Relaxed structures: Pm-3m MgAg(100) on Fm-3m CdF2(111)

6 cells of MgAg(100) on 5 of CdF2(111), with [001] along [1-21]; the film is strained by +0.2% and −3.5% in the plane and +2.6% along its normal. The learned potential PET-MAD placed the film on the substrate, for up to three pairs of terminations. DFT then relaxed up to 6 Å on each side of the interface, with the rest of the substrate held and the rest of the film rigid, and the same atoms of each slab alone.

The interface (24 Ag, 30 Cd, 60 F and 24 Mg atoms), relaxed in r2SCAN+rVV10:
138
Lattice="0 6.5872 0 -9.5078 -3.2936 0 0 0 44.8" pbc="T T F"
F -9.506 -3.29 7.028
F -7.605 0.004 7.028
F -3.802 0.004 7.028
F -5.703 3.297 7.028
F -1.9 3.297 7.028
Cd -7.603 -2.194 7.806
Cd -9.504 1.1 7.806
Cd -5.701 1.1 7.806
Cd -1.898 1.1 7.806
Cd -3.8 4.394 7.806
F -9.506 -1.096 8.602
F -5.703 -1.096 8.602
F -7.604 2.197 8.602
F -3.801 2.197 8.602
F -1.899 5.491 8.602
F -7.605 -2.195 10.145
F -9.507 1.099 10.145
F -5.704 1.099 10.145
F -1.9 1.099 10.145
F -3.802 4.393 10.145
Cd -5.704 -1.098 10.908
Cd -7.606 2.196 10.908
Cd -3.803 2.196 10.908
Cd 0.001 2.196 10.908
Cd -1.901 5.489 10.908
F -7.607 0 11.691
F -3.803 0 11.691
F 0 0 11.691
F -5.705 3.293 11.691
F -1.902 3.293 11.691
F -5.705 -1.098 13.23
F -7.606 2.196 13.23
F -3.803 2.196 13.23
F 0 2.196 13.23
F -1.902 5.489 13.23
Cd -7.606 0 14.006
Cd -3.803 0 14.006
Cd 0 0 14.006
Cd -5.705 3.294 14.006
Cd -1.902 3.294 14.006
F -7.606 -2.196 14.782
F -5.705 1.098 14.782
F -1.902 1.098 14.782
F -3.803 4.391 14.782
F 0 4.391 14.782
F -7.606 0 16.335
F -3.803 0 16.335
F 0 0 16.335
F -5.705 3.294 16.335
F -1.902 3.294 16.335
Cd -7.606 -2.196 17.111
Cd -5.705 1.098 17.111
Cd -1.902 1.098 17.111
Cd -3.803 4.391 17.111
Cd 0 4.391 17.111
F -5.705 -1.098 17.887
F -7.606 2.196 17.887
F -3.803 2.196 17.887
F 0 2.196 17.887
F -1.902 5.489 17.887
F -7.603 -2.179 19.447
F -5.726 1.081 19.441
F -1.879 1.082 19.443
F -3.808 4.419 19.432
F -0.001 4.409 19.45
Cd -3.804 2.159 20.148
Cd -9.483 -1.093 20.224
Cd -5.721 -1.071 20.204
Cd -7.63 2.197 20.229
Cd -1.885 5.519 20.203
F -5.672 3.278 20.893
F -1.945 3.289 20.887
F -3.802 -0.008 21.039
F -9.448 -3.25 21.074
F -7.654 0.039 21.07
F -5.81 -1.152 22.534
F -3.801 2.169 22.539
F -1.777 5.454 22.533
F -7.467 2.254 22.626
F -0.152 2.286 22.597
Cd -5.592 3.344 23.13
Cd -2.022 3.368 23.127
Cd -3.798 -0.112 23.396
Cd -9.405 -3.193 23.489
Cd -7.702 0.056 23.494
F -5.408 1.746 24.831
F -2.183 1.765 24.816
F -3.802 3.765 24.841
F -6.735 3.866 25.012
F -0.851 3.888 25.003
Mg -3.791 2.051 25.89
Mg -0.61 2.133 25.921
Mg -6.959 2.133 25.959
Mg -3.796 -1.268 26.056
Mg -6.992 -1.135 26.077
Mg -0.601 5.473 26.071
Ag -8.58 -2.811 27.803
Ag -5.347 0.399 27.818
Ag -2.233 0.41 27.809
Ag -8.523 0.471 27.8
Ag -5.347 3.767 27.931
Ag -2.24 3.759 27.93
Mg -6.98 -1.194 29.508
Mg -6.965 2.1 29.477
Mg -3.796 2.066 29.498
Mg -0.624 2.093 29.483
Mg -0.608 5.397 29.507
Mg -3.79 -1.178 29.554
Ag -8.548 -2.844 31.203
Ag -8.548 0.449 31.203
Ag -5.379 0.449 31.203
Ag -2.209 0.449 31.203
Ag -5.379 3.743 31.203
Ag -2.209 3.743 31.203
Mg -6.963 -1.197 32.89
Mg -3.794 -1.197 32.89
Mg -6.963 2.096 32.89
Mg -3.794 2.096 32.89
Mg -0.625 2.096 32.89
Mg -0.625 5.39 32.89
Ag -8.55 -2.843 34.549
Ag -8.55 0.45 34.549
Ag -5.38 0.45 34.549
Ag -2.211 0.45 34.549
Ag -5.38 3.744 34.549
Ag -2.211 3.744 34.549
Mg -6.965 -1.198 36.25
Mg -3.795 -1.198 36.25
Mg -6.965 2.096 36.25
Mg -3.795 2.096 36.25
Mg -0.626 2.096 36.25
Mg -0.626 5.389 36.25
Ag -8.55 -2.844 37.859
Ag -8.55 0.45 37.859
Ag -5.38 0.45 37.859
Ag -2.211 0.45 37.859
Ag -5.38 3.744 37.859
Ag -2.211 3.744 37.859

The strained slab of Pm-3m MgAg(100) alone (24 Ag and 24 Mg atoms), relaxed in r2SCAN+rVV10:
48
Lattice="0 6.5872 0 -9.5078 -3.2936 0 0 0 25.6" pbc="T T F"
Mg -6.963 -1.176 6.869
Mg -3.793 -1.176 6.868
Mg -6.961 2.118 6.87
Mg -3.792 2.118 6.871
Mg -0.624 2.118 6.87
Mg -0.623 5.411 6.868
Ag -8.547 -2.823 8.477
Ag -8.546 0.471 8.477
Ag -5.377 0.469 8.477
Ag -2.208 0.469 8.477
Ag -5.377 3.766 8.478
Ag -2.208 3.767 8.478
Mg -6.962 -1.176 10.237
Mg -3.793 -1.176 10.237
Mg -6.962 2.118 10.236
Mg -3.793 2.117 10.236
Mg -0.624 2.118 10.236
Mg -0.623 5.411 10.237
Ag -8.547 -2.823 11.949
Ag -8.547 0.471 11.949
Ag -5.377 0.471 11.949
Ag -2.208 0.471 11.949
Ag -5.377 3.764 11.949
Ag -2.208 3.764 11.949
Mg -6.962 -1.176 13.635
Mg -3.793 -1.176 13.635
Mg -6.962 2.118 13.635
Mg -3.793 2.118 13.635
Mg -0.623 2.118 13.635
Mg -0.623 5.411 13.635
Ag -8.549 -2.822 15.294
Ag -8.549 0.472 15.294
Ag -5.379 0.471 15.294
Ag -2.21 0.471 15.294
Ag -5.379 3.765 15.294
Ag -2.21 3.765 15.294
Mg -6.963 -1.177 16.996
Mg -3.794 -1.177 16.996
Mg -6.963 2.117 16.996
Mg -3.794 2.117 16.996
Mg -0.625 2.117 16.996
Mg -0.625 5.41 16.996
Ag -8.548 -2.822 18.604
Ag -8.548 0.471 18.604
Ag -5.379 0.471 18.604
Ag -2.21 0.471 18.604
Ag -5.379 3.765 18.604
Ag -2.21 3.765 18.604

The interface (24 Ag, 30 Cd, 60 F and 24 Mg atoms), relaxed in r2SCAN+rVV10:
138
Lattice="0 6.5872 0 -9.5078 -3.2936 0 0 0 44.8" pbc="T T F"
F -9.506 -3.29 6.905
F -7.605 0.004 6.905
F -3.802 0.004 6.905
F -5.703 3.297 6.905
F -1.9 3.297 6.905
Cd -7.603 -2.194 7.684
Cd -9.504 1.1 7.684
Cd -5.701 1.1 7.684
Cd -1.898 1.1 7.684
Cd -3.8 4.394 7.684
F -9.506 -1.096 8.479
F -5.703 -1.096 8.479
F -7.604 2.197 8.479
F -3.801 2.197 8.479
F -1.899 5.491 8.479
F -7.605 -2.195 10.023
F -9.507 1.099 10.023
F -5.704 1.099 10.023
F -1.9 1.099 10.023
F -3.802 4.393 10.023
Cd -5.704 -1.098 10.786
Cd -7.606 2.196 10.786
Cd -3.803 2.196 10.786
Cd 0.001 2.196 10.786
Cd -1.901 5.489 10.786
F -7.607 0 11.568
F -3.803 0 11.568
F 0 0 11.568
F -5.705 3.293 11.568
F -1.902 3.293 11.568
F -5.705 -1.098 13.107
F -7.606 2.196 13.107
F -3.803 2.196 13.107
F 0 2.196 13.107
F -1.902 5.489 13.107
Cd -7.606 0 13.883
Cd -3.803 0 13.883
Cd 0 0 13.883
Cd -5.705 3.294 13.883
Cd -1.902 3.294 13.883
F -7.606 -2.196 14.66
F -5.705 1.098 14.66
F -1.902 1.098 14.66
F -3.803 4.391 14.66
F 0 4.391 14.66
F -7.606 0 16.212
F -3.803 0 16.212
F 0 0 16.212
F -5.705 3.294 16.212
F -1.902 3.294 16.212
Cd -7.606 -2.196 16.989
Cd -5.705 1.098 16.989
Cd -1.902 1.098 16.989
Cd -3.803 4.391 16.989
Cd 0 4.391 16.989
F -5.705 -1.098 17.765
F -7.606 2.196 17.765
F -3.803 2.196 17.765
F 0 2.196 17.765
F -1.902 5.489 17.765
F -7.606 -2.195 19.322
F -9.506 1.095 19.319
F -5.706 1.095 19.318
F -1.903 1.097 19.32
F -3.803 4.392 19.322
Cd -5.705 -1.103 20.082
Cd -7.604 2.197 20.088
Cd -3.807 2.196 20.087
Cd -0.001 2.193 20.081
Cd -1.899 5.488 20.082
F -7.605 0.008 20.872
F -3.805 0.003 20.871
F -9.506 3.286 20.872
F -5.706 3.282 20.877
F -1.901 3.29 20.87
F -9.503 -1.115 22.413
F -5.707 -1.128 22.413
F -7.607 2.219 22.444
F -3.802 2.208 22.436
F -1.905 5.485 22.42
Cd -7.606 -0.012 23.168
Cd -3.802 -0.012 23.171
Cd -5.704 3.295 23.208
Cd -1.901 3.288 23.179
Cd -0.001 6.586 23.191
F -5.702 1.062 23.921
F -0.002 4.372 23.944
F -1.901 1.098 23.974
F -3.795 4.418 24.025
F -7.612 -2.152 24.056
Ag -9.009 -2.083 26.219
Ag -2.706 1.265 26.249
Ag -5.834 4.489 26.218
Ag -2.643 4.539 26.23
Ag -8.968 1.302 26.264
Ag -5.845 1.318 26.277
Mg -7.415 -0.382 27.87
Mg -4.261 -0.385 27.872
Mg -7.421 2.897 27.921
Mg -4.241 2.898 27.903
Mg -1.068 2.902 27.861
Mg -1.091 6.197 27.881
Ag -9.002 -2.026 29.635
Ag -9.016 1.246 29.645
Ag -2.653 1.256 29.64
Ag -5.834 4.56 29.638
Ag -2.669 4.551 29.636
Ag -5.831 1.246 29.651
Mg -7.419 -0.39 31.352
Mg -4.249 -0.39 31.352
Mg -7.419 2.903 31.352
Mg -4.249 2.903 31.352
Mg -1.08 2.903 31.352
Mg -1.08 6.197 31.352
Ag -9.003 -2.037 33.038
Ag -9.003 1.257 33.038
Ag -5.834 1.257 33.038
Ag -2.665 1.257 33.038
Ag -5.834 4.55 33.038
Ag -2.665 4.55 33.038
Mg -7.418 -0.391 34.684
Mg -4.249 -0.391 34.684
Mg -7.418 2.903 34.684
Mg -4.249 2.903 34.684
Mg -1.08 2.903 34.684
Mg -1.08 6.197 34.684
Ag -9.003 -2.036 36.385
Ag -9.003 1.258 36.385
Ag -5.834 1.258 36.385
Ag -2.665 1.258 36.385
Ag -5.834 4.551 36.385
Ag -2.665 4.551 36.385
Mg -7.42 -0.391 37.978
Mg -4.25 -0.391 37.978
Mg -7.42 2.903 37.978
Mg -4.25 2.903 37.978
Mg -1.081 2.903 37.978
Mg -1.081 6.197 37.978

The strained slab of Pm-3m MgAg(100) alone (24 Ag and 24 Mg atoms), relaxed in r2SCAN+rVV10:
48
Lattice="0 6.5872 0 -9.5078 -3.2936 0 0 0 25.6" pbc="T T F"
Ag -9.001 -2.048 6.906
Ag -9.001 1.245 6.906
Ag -5.831 1.245 6.906
Ag -2.662 1.246 6.906
Ag -5.831 4.539 6.906
Ag -2.662 4.539 6.906
Mg -7.416 -0.402 8.524
Mg -4.247 -0.402 8.524
Mg -7.416 2.892 8.524
Mg -4.247 2.892 8.524
Mg -1.077 2.892 8.524
Mg -1.077 6.186 8.524
Ag -9.001 -2.048 10.275
Ag -9.001 1.245 10.275
Ag -5.831 1.245 10.275
Ag -2.662 1.245 10.275
Ag -5.831 4.539 10.275
Ag -2.662 4.539 10.275
Mg -7.416 -0.402 11.972
Mg -4.247 -0.402 11.972
Mg -7.416 2.892 11.972
Mg -4.247 2.892 11.972
Mg -1.077 2.892 11.972
Mg -1.077 6.186 11.972
Ag -9 -2.048 13.658
Ag -9 1.245 13.658
Ag -5.831 1.245 13.658
Ag -2.662 1.245 13.658
Ag -5.831 4.539 13.658
Ag -2.662 4.539 13.658
Mg -7.416 -0.402 15.303
Mg -4.246 -0.402 15.303
Mg -7.416 2.892 15.303
Mg -4.246 2.892 15.303
Mg -1.077 2.892 15.303
Mg -1.077 6.185 15.303
Ag -9 -2.047 17.005
Ag -9 1.247 17.005
Ag -5.831 1.247 17.005
Ag -2.662 1.247 17.005
Ag -5.831 4.54 17.005
Ag -2.662 4.54 17.005
Mg -7.417 -0.402 18.598
Mg -4.247 -0.402 18.598
Mg -7.417 2.892 18.598
Mg -4.247 2.892 18.598
Mg -1.078 2.892 18.598
Mg -1.078 6.185 18.598
